Relaxed structures: Pnma Nb2C(201) on P6/mmm TaB2(10-11)

2 cells of Nb2C(201) on 7 of TaB2(10-11), with [010] along [1-10-1]; the film is strained by +1.8% and −1.3% in the plane and −0.1% along its normal. The learned potential PET-MAD placed the film on the substrate, for up to three pairs of terminations. DFT then relaxed up to 6 Å on each side of the interface, with the rest of the substrate held and the rest of the film rigid, and the same atoms of each slab alone.

The strained slab of Pnma Nb2C(201) alone (32 C and 64 Nb atoms), relaxed in r2SCAN+rVV10:
96
Lattice="-4.623 -4.2523 0 7.7049 -12.757 0 0 0 28.8" pbc="T T F"
Nb -0.929 -9.66 6.592
Nb 1.386 -7.532 6.592
Nb -1.403 -6.867 7.692
Nb 0.909 -4.741 7.691
C -1.284 -4.683 7.877
C 1.027 -2.557 7.878
C 0.092 -8.442 7.995
C 2.403 -6.315 7.999
Nb 1.536 -9.989 8.356
Nb 3.846 -7.862 8.355
Nb -3.37 -4.742 8.367
Nb -1.059 -2.617 8.367
Nb 3.805 -14.693 9.544
Nb 6.117 -12.567 9.544
Nb -1.179 -9.373 9.503
Nb 1.131 -7.248 9.502
C 3.956 -12.549 9.683
C 6.268 -10.423 9.682
C 0.3 -10.964 9.816
C 2.612 -8.838 9.816
Nb 1.831 -12.572 10.111
Nb 4.143 -10.446 10.111
Nb -0.859 -5.152 10.121
Nb 1.452 -3.026 10.121
Nb -3.651 -4.502 11.24
Nb -1.34 -2.376 11.24
Nb 1.335 -9.767 11.342
Nb 3.646 -7.641 11.342
C 4.192 -15.106 11.617
C 6.503 -12.98 11.617
C -2.14 -6.082 11.634
C 0.171 -3.956 11.634
Nb 2.019 -15.079 11.965
Nb 4.33 -12.953 11.965
Nb -0.67 -7.643 12.006
Nb 1.641 -5.517 12.005
Nb -1.14 -4.856 13.131
Nb 1.171 -2.73 13.131
Nb 1.536 -12.298 13.161
Nb 3.847 -10.172 13.161
C 1.696 -10.148 13.518
C -1.969 -8.542 13.511
C 4.008 -8.022 13.518
C 0.343 -6.415 13.511
Nb 4.581 -15.532 13.772
Nb 6.893 -13.406 13.772
Nb -0.465 -10.13 13.877
Nb 1.847 -8.004 13.877
Nb 1.784 -14.858 14.923
Nb 4.096 -12.732 14.923
Nb -0.946 -7.328 15.027
Nb 1.365 -5.202 15.027
C 3.292 -16.442 15.289
C 5.604 -14.316 15.289
C 1.937 -12.713 15.283
C 4.249 -10.587 15.283
Nb 2.093 -10.564 15.64
Nb 4.405 -8.438 15.64
Nb -2.93 -5.248 15.667
Nb -0.618 -3.122 15.667
Nb 4.303 -15.207 16.782
Nb 6.615 -13.081 16.782
Nb -0.715 -9.904 16.805
Nb 1.597 -7.778 16.805
C -1.93 -4.019 17.145
C 0.382 -1.893 17.145
C -0.559 -7.764 17.175
C 1.753 -5.638 17.175
Nb 2.295 -13.098 17.439
Nb 4.607 -10.972 17.439
Nb -0.429 -5.6 17.533
Nb 1.882 -3.474 17.533
Nb -3.215 -4.943 18.65
Nb -0.903 -2.817 18.65
Nb 1.796 -10.295 18.67
Nb 4.107 -8.169 18.67
C 3.338 -11.908 18.951
C -0.33 -10.315 19.04
C 5.65 -9.781 18.951
C 1.982 -8.189 19.04
Nb -0.177 -8.172 19.242
Nb 2.134 -6.046 19.242
Nb 2.511 -15.629 19.268
Nb 4.823 -13.503 19.268
Nb 2.13 -12.903 20.419
Nb 4.442 -10.777 20.419
Nb -0.703 -5.364 20.4
Nb 1.608 -3.238 20.4
C 3.563 -14.445 20.743
C 5.874 -12.319 20.743
C -2.761 -5.457 20.87
C -0.45 -3.331 20.87
Nb -2.658 -3.259 21.056
Nb -0.346 -1.133 21.056
Nb 2.294 -15.371 22.16
Nb 4.606 -13.245 22.16
